Relaxed structures: I41/a CaWO4(001) on Pm-3m SrMnO3(100)

1 cell of CaWO4(001) on 1 of SrMnO3(100), with [010] along [011]; the film is strained by +2.6% and +2.6% in the plane and −2.1% along its normal. The learned potential PET-MAD placed the film on the substrate, for up to three pairs of terminations. DFT then relaxed up to 6 Å on each side of the interface, with the rest of the substrate held and the rest of the film rigid, and the same atoms of each slab alone.

The interface (7 Ca, 12 Mn, 64 O, 12 Sr and 7 W atoms), relaxed in r2SCAN+rVV10:
102
Lattice="5.358 0 0 0 5.358 0 0 0 56" pbc="T T F"
O 2.679 2.677 7.462
O 0.002 5.356 7.462
Sr 2.681 0.001 7.597
Sr 0.004 2.681 7.597
Mn 2.68 2.678 9.335
Mn 0.001 5.357 9.335
O 1.341 1.337 9.371
O 4.02 1.339 9.37
O 1.339 4.015 9.371
O 4.018 4.019 9.371
Sr 2.678 0.001 11.281
O 5.357 0 11.262
O 2.679 2.679 11.262
Sr 5.357 2.68 11.28
Mn 0 0 13.165
O 1.339 1.339 13.165
O 4.019 1.339 13.165
Mn 2.679 2.679 13.165
O 1.339 4.019 13.165
O 4.019 4.019 13.165
O 0 0 15.06
Sr 2.679 0 15.06
Sr 0 2.679 15.06
O 2.679 2.679 15.06
Mn 0 0 16.954
O 1.339 1.339 16.954
O 4.019 1.339 16.954
Mn 2.679 2.679 16.954
O 1.339 4.019 16.954
O 4.019 4.019 16.954
O 0 0 18.848
Sr 2.679 0 18.848
Sr 0 2.679 18.848
O 2.679 2.679 18.848
Mn 0 0 20.743
O 1.339 1.339 20.743
O 4.019 1.339 20.743
Mn 2.679 2.679 20.743
O 1.339 4.019 20.743
O 4.019 4.019 20.743
O 0 0 22.637
Sr 2.679 0 22.637
Sr 0 2.679 22.637
O 2.679 2.679 22.637
Mn 5.357 0.006 24.532
O 1.341 1.338 24.486
O 4.02 1.341 24.521
Mn 2.68 2.673 24.532
O 1.338 4.017 24.573
O 4.017 4.02 24.56
Sr 2.664 0.009 26.449
O 0.015 0.093 26.424
O 2.665 2.587 26.424
Sr 0.015 2.671 26.449
O 4.018 4.021 28.063
O 1.342 1.338 28.333
Mn 2.65 2.733 28.297
Mn 0.029 5.305 28.297
O 1.338 4.017 28.41
O 4.021 1.342 28.627
O 2.933 2.766 30.152
O 5.106 5.273 30.153
W 4.021 1.341 30.664
Ca 1.342 4.021 31.078
O 2.8 0.507 31.674
O 5.241 2.175 31.674
O 2.738 3.24 32.86
O 5.305 4.801 32.861
Ca 1.342 1.342 33.706
W 4.021 4.021 33.82
O 4.851 2.702 34.726
O 3.191 5.341 34.723
O 2.181 2.779 35.535
O 0.501 5.263 35.536
Ca 4.021 1.34 36.523
W 1.341 4.02 36.522
O 0.102 3.174 37.509
O 2.59 4.855 37.504
O 0.105 0.495 38.288
O 2.588 2.175 38.292
W 1.341 1.341 39.277
Ca 4.022 4.018 39.276
O 2.18 0.098 40.263
O 0.502 2.587 40.261
O 4.861 0.1 41.043
O 3.18 2.584 41.044
W 4.02 1.341 42.031
Ca 1.342 4.019 42.031
O 2.781 0.495 43.018
O 5.269 2.176 43.012
O 2.753 3.198 43.834
O 5.293 4.833 43.833
Ca 1.343 1.337 44.838
W 4.021 4.02 44.796
O 4.873 2.76 45.748
O 3.167 5.277 45.752
O 2.252 2.698 46.645
O 0.426 5.335 46.638
Ca 4.019 1.339 47.473
W 1.335 4.016 47.523
O 0.167 3.13 48.499
O 2.496 4.904 48.504

The strained slab of I41/a CaWO4(001) alone (7 Ca, 28 O and 7 W atoms), relaxed in r2SCAN+rVV10:
42
Lattice="5.358 0 0 0 5.358 0 0 0 32" pbc="T T F"
O 4.898 0.194 6.783
O 3.144 2.496 6.783
W 4.021 1.344 7.781
Ca 1.342 4.022 7.817
O 2.705 0.422 8.662
O 5.336 2.264 8.664
O 2.769 3.155 9.522
O 5.275 4.888 9.522
Ca 1.342 1.342 10.457
W 4.022 4.021 10.479
O 3.2 5.282 11.449
O 4.843 2.761 11.452
O 2.183 2.779 12.257
O 0.503 5.263 12.259
Ca 4.023 1.34 13.245
W 1.343 4.02 13.245
O 0.103 3.174 14.232
O 2.591 4.855 14.226
O 0.106 0.494 15.011
O 2.589 2.175 15.015
W 1.343 1.341 16
Ca 4.024 4.018 15.998
O 2.182 0.098 16.986
O 0.503 2.587 16.984
O 4.862 0.1 17.766
O 3.182 2.584 17.767
W 4.021 1.341 18.753
Ca 1.344 4.019 18.754
O 2.782 0.494 19.741
O 5.27 2.176 19.735
O 2.755 3.198 20.557
O 5.295 4.832 20.556
W 4.022 4.019 21.519
Ca 1.345 1.337 21.561
O 4.874 2.76 22.471
O 3.168 5.277 22.474
O 2.253 2.697 23.368
O 0.428 5.335 23.361
Ca 4.02 1.339 24.196
W 1.337 4.015 24.246
O 0.168 3.129 25.221
O 2.497 4.904 25.227

The interface (7 Ca, 12 Mn, 64 O, 12 Sr and 7 W atoms), relaxed in r2SCAN+rVV10:
102
Lattice="5.358 0 0 0 5.358 0 0 0 56" pbc="T T F"
O 1.342 1.335 7.117
O 4.02 1.34 7.118
O 1.341 4.014 7.117
O 4.022 4.018 7.117
Mn 2.681 2.678 7.185
Mn 0.002 5.356 7.185
Sr 2.68 0.001 8.961
Sr 0.002 2.678 8.961
O 2.679 2.678 9.035
O 0.001 5.356 9.035
O 1.342 1.337 10.93
O 4.02 1.339 10.93
Mn 2.679 2.678 10.935
O 1.337 4.015 10.93
O 4.017 4.02 10.931
Mn 0.001 5.356 10.935
O 0 0 12.832
Sr 2.679 0 12.832
Sr 0 2.679 12.832
O 2.679 2.679 12.832
Mn 0 0 14.726
O 1.339 1.339 14.726
O 4.019 1.339 14.726
Mn 2.679 2.679 14.726
O 1.339 4.019 14.726
O 4.019 4.019 14.726
O 0 0 16.621
Sr 2.679 0 16.621
Sr 0 2.679 16.621
O 2.679 2.679 16.621
Mn 0 0 18.515
O 1.339 1.339 18.515
O 4.019 1.339 18.515
Mn 2.679 2.679 18.515
O 1.339 4.019 18.515
O 4.019 4.019 18.515
O 0 0 20.409
Sr 2.679 0 20.409
Sr 0 2.679 20.409
O 2.679 2.679 20.409
Mn 0 0 22.304
O 1.339 1.339 22.304
O 4.019 1.339 22.304
Mn 2.679 2.679 22.304
O 1.339 4.019 22.304
O 4.019 4.019 22.304
O 0.008 0.004 24.186
Sr 2.676 0.002 24.167
Sr 0.002 2.678 24.167
O 2.67 2.675 24.192
O 1.343 1.339 26.134
O 4.02 1.345 26.1
Mn 2.688 2.684 26.145
O 1.339 4.016 26.117
O 4.013 4.021 26.085
Mn 5.346 5.353 26.144
Sr 2.657 0.009 27.843
Sr 0.02 2.669 27.842
O 2.716 2.697 28.045
O 5.318 5.339 28.01
O 0.204 2.251 30.415
O 2.013 5.274 30.403
W 1.058 1.04 31.38
Ca 3.704 3.692 31.393
O 5.093 0.121 32.223
O 2.333 1.938 32.316
O 5.133 2.848 33.14
O 2.291 4.56 33.13
Ca 3.723 1.016 34.087
W 1.042 3.695 34.098
O 0.217 4.973 35.05
O 1.862 2.433 35.074
O 4.557 2.456 35.869
O 2.877 4.94 35.87
Ca 1.039 1.017 36.857
W 3.717 3.697 36.856
O 2.478 2.851 37.844
O 4.966 4.532 37.838
O 2.48 0.172 38.622
O 4.964 1.853 38.626
W 3.717 1.018 39.611
Ca 1.04 3.695 39.61
O 2.878 2.264 40.595
O 4.556 5.133 40.597
O 0.198 2.261 41.379
O 1.878 5.135 41.377
W 1.038 1.018 42.365
Ca 3.718 3.696 42.365
O 2.287 1.853 43.346
O 5.157 0.172 43.352
O 5.129 2.875 44.168
O 2.311 4.51 44.167
W 1.038 3.697 45.13
Ca 3.719 1.015 45.172
O 1.891 2.437 46.083
O 0.184 4.954 46.086
O 4.627 2.375 46.979
O 2.802 5.012 46.972
Ca 1.036 1.016 47.807
W 3.711 3.693 47.857
O 2.542 2.807 48.833
O 4.871 4.581 48.838
